Relaxed structures from a DFT study of a single Ir adatom on one layer of pseudomorphic Pt on Ir(111)

They can include metastable forms and reference structures, such as a clean host or a free molecule. Learned potentials proposed many of the starting structures, and made any amorphous part.

A clean slab (Ir48Pt16), relaxed in r2SCAN+rVV10 with the first 32 atoms held:
64
Lattice="10.8442 0 0 5.4221 9.3913 0 0 0 22.1" pbc="T T F"
Ir 1.355 0.783 2
Ir 4.067 0.783 2
Ir 6.778 0.783 2
Ir 9.489 0.783 2
Ir 2.711 3.13 2
Ir 5.422 3.13 2
Ir 8.133 3.13 2
Ir 10.844 3.13 2
Ir 4.067 5.478 2
Ir 6.778 5.478 2
Ir 9.489 5.478 2
Ir 12.2 5.478 2
Ir 5.422 7.826 2
Ir 8.133 7.826 2
Ir 10.844 7.826 2
Ir 13.555 7.826 2
Ir 2.711 1.565 4.214
Ir 5.422 1.565 4.214
Ir 8.133 1.565 4.214
Ir 10.844 1.565 4.214
Ir 4.067 3.913 4.214
Ir 6.778 3.913 4.214
Ir 9.489 3.913 4.214
Ir 12.2 3.913 4.214
Ir 5.422 6.261 4.214
Ir 8.133 6.261 4.214
Ir 10.844 6.261 4.214
Ir 13.555 6.261 4.214
Ir 6.778 8.609 4.214
Ir 9.489 8.609 4.214
Ir 12.2 8.609 4.214
Ir 14.911 8.609 4.214
Ir 0 0 6.344
Ir 2.711 0 6.344
Ir 5.422 0 6.344
Ir 8.133 0 6.344
Ir 1.355 2.348 6.344
Ir 4.067 2.348 6.344
Ir 6.778 2.348 6.344
Ir 9.489 2.348 6.344
Ir 2.711 4.696 6.344
Ir 5.422 4.696 6.344
Ir 8.133 4.696 6.344
Ir 10.844 4.696 6.344
Ir 4.067 7.043 6.344
Ir 6.778 7.043 6.344
Ir 9.489 7.043 6.344
Ir 12.2 7.043 6.344
Pt 1.355 0.783 8.651
Pt 4.067 0.783 8.651
Pt 6.778 0.783 8.651
Pt 9.489 0.783 8.651
Pt 2.711 3.13 8.651
Pt 5.422 3.13 8.651
Pt 8.133 3.13 8.651
Pt 10.844 3.13 8.651
Pt 4.067 5.478 8.651
Pt 6.778 5.478 8.651
Pt 9.489 5.478 8.651
Pt 12.2 5.478 8.651
Pt 5.422 7.826 8.651
Pt 8.133 7.826 8.651
Pt 10.844 7.826 8.651
Pt 13.555 7.826 8.651

A clean slab (Ir48Pt16), relaxed in PBEsol with the first 32 atoms held:
64
Lattice="10.834 0 0 5.417 9.3825 0 0 0 22.0792" pbc="T T F"
Ir 1.354 0.782 1.998
Ir 4.063 0.782 1.998
Ir 6.771 0.782 1.998
Ir 9.48 0.782 1.998
Ir 2.708 3.127 1.998
Ir 5.417 3.127 1.998
Ir 8.126 3.127 1.998
Ir 10.834 3.127 1.998
Ir 4.063 5.473 1.998
Ir 6.771 5.473 1.998
Ir 9.48 5.473 1.998
Ir 12.188 5.473 1.998
Ir 5.417 7.819 1.998
Ir 8.126 7.819 1.998
Ir 10.834 7.819 1.998
Ir 13.543 7.819 1.998
Ir 2.708 1.564 4.21
Ir 5.417 1.564 4.21
Ir 8.126 1.564 4.21
Ir 10.834 1.564 4.21
Ir 4.063 3.909 4.21
Ir 6.771 3.909 4.21
Ir 9.48 3.909 4.21
Ir 12.188 3.909 4.21
Ir 5.417 6.255 4.21
Ir 8.126 6.255 4.21
Ir 10.834 6.255 4.21
Ir 13.543 6.255 4.21
Ir 6.771 8.601 4.21
Ir 9.48 8.601 4.21
Ir 12.188 8.601 4.21
Ir 14.897 8.601 4.21
Ir 0 0 6.342
Ir 2.708 0 6.342
Ir 5.417 0 6.342
Ir 8.125 0 6.342
Ir 1.354 2.346 6.342
Ir 4.063 2.346 6.342
Ir 6.771 2.346 6.342
Ir 9.48 2.346 6.342
Ir 2.709 4.691 6.342
Ir 5.417 4.691 6.342
Ir 8.126 4.691 6.342
Ir 10.834 4.691 6.342
Ir 4.063 7.037 6.342
Ir 6.771 7.037 6.342
Ir 9.48 7.037 6.342
Ir 12.188 7.037 6.342
Pt 1.354 0.782 8.636
Pt 4.063 0.782 8.636
Pt 6.771 0.782 8.636
Pt 9.48 0.782 8.636
Pt 2.708 3.127 8.636
Pt 5.417 3.127 8.636
Pt 8.126 3.127 8.636
Pt 10.834 3.127 8.636
Pt 4.063 5.473 8.636
Pt 6.771 5.473 8.636
Pt 9.48 5.473 8.636
Pt 12.188 5.473 8.636
Pt 5.417 7.819 8.636
Pt 8.126 7.819 8.636
Pt 10.834 7.819 8.636
Pt 13.543 7.819 8.636

A clean slab (Ir48Pt16), relaxed in RPBE with the first 32 atoms held:
64
Lattice="10.9924 0 0 5.4962 9.5197 0 0 0 22.4021" pbc="T T F"
Ir 1.374 0.793 2.027
Ir 4.122 0.793 2.027
Ir 6.87 0.793 2.027
Ir 9.618 0.793 2.027
Ir 2.748 3.173 2.027
Ir 5.496 3.173 2.027
Ir 8.244 3.173 2.027
Ir 10.992 3.173 2.027
Ir 4.122 5.553 2.027
Ir 6.87 5.553 2.027
Ir 9.618 5.553 2.027
Ir 12.366 5.553 2.027
Ir 5.496 7.933 2.027
Ir 8.244 7.933 2.027
Ir 10.992 7.933 2.027
Ir 13.741 7.933 2.027
Ir 2.748 1.587 4.271
Ir 5.496 1.587 4.271
Ir 8.244 1.587 4.271
Ir 10.992 1.587 4.271
Ir 4.122 3.967 4.271
Ir 6.87 3.967 4.271
Ir 9.618 3.967 4.271
Ir 12.367 3.967 4.271
Ir 5.496 6.346 4.271
Ir 8.244 6.346 4.271
Ir 10.992 6.346 4.271
Ir 13.741 6.346 4.271
Ir 6.87 8.726 4.271
Ir 9.618 8.726 4.271
Ir 12.366 8.726 4.271
Ir 15.115 8.726 4.271
Ir 0 0 6.428
Ir 2.748 0 6.428
Ir 5.496 0 6.428
Ir 8.244 0 6.428
Ir 1.374 2.38 6.428
Ir 4.122 2.38 6.428
Ir 6.87 2.38 6.428
Ir 9.618 2.38 6.428
Ir 2.748 4.76 6.428
Ir 5.496 4.76 6.428
Ir 8.244 4.76 6.428
Ir 10.992 4.76 6.428
Ir 4.122 7.14 6.428
Ir 6.87 7.14 6.428
Ir 9.618 7.14 6.428
Ir 12.367 7.14 6.428
Pt 1.374 0.793 8.772
Pt 4.122 0.793 8.772
Pt 6.87 0.793 8.772
Pt 9.618 0.793 8.772
Pt 2.748 3.173 8.772
Pt 5.496 3.173 8.772
Pt 8.244 3.173 8.772
Pt 10.992 3.173 8.772
Pt 4.122 5.553 8.772
Pt 6.87 5.553 8.772
Pt 9.618 5.553 8.772
Pt 12.366 5.553 8.772
Pt 5.496 7.933 8.772
Pt 8.244 7.933 8.772
Pt 10.992 7.933 8.772
Pt 13.741 7.933 8.772
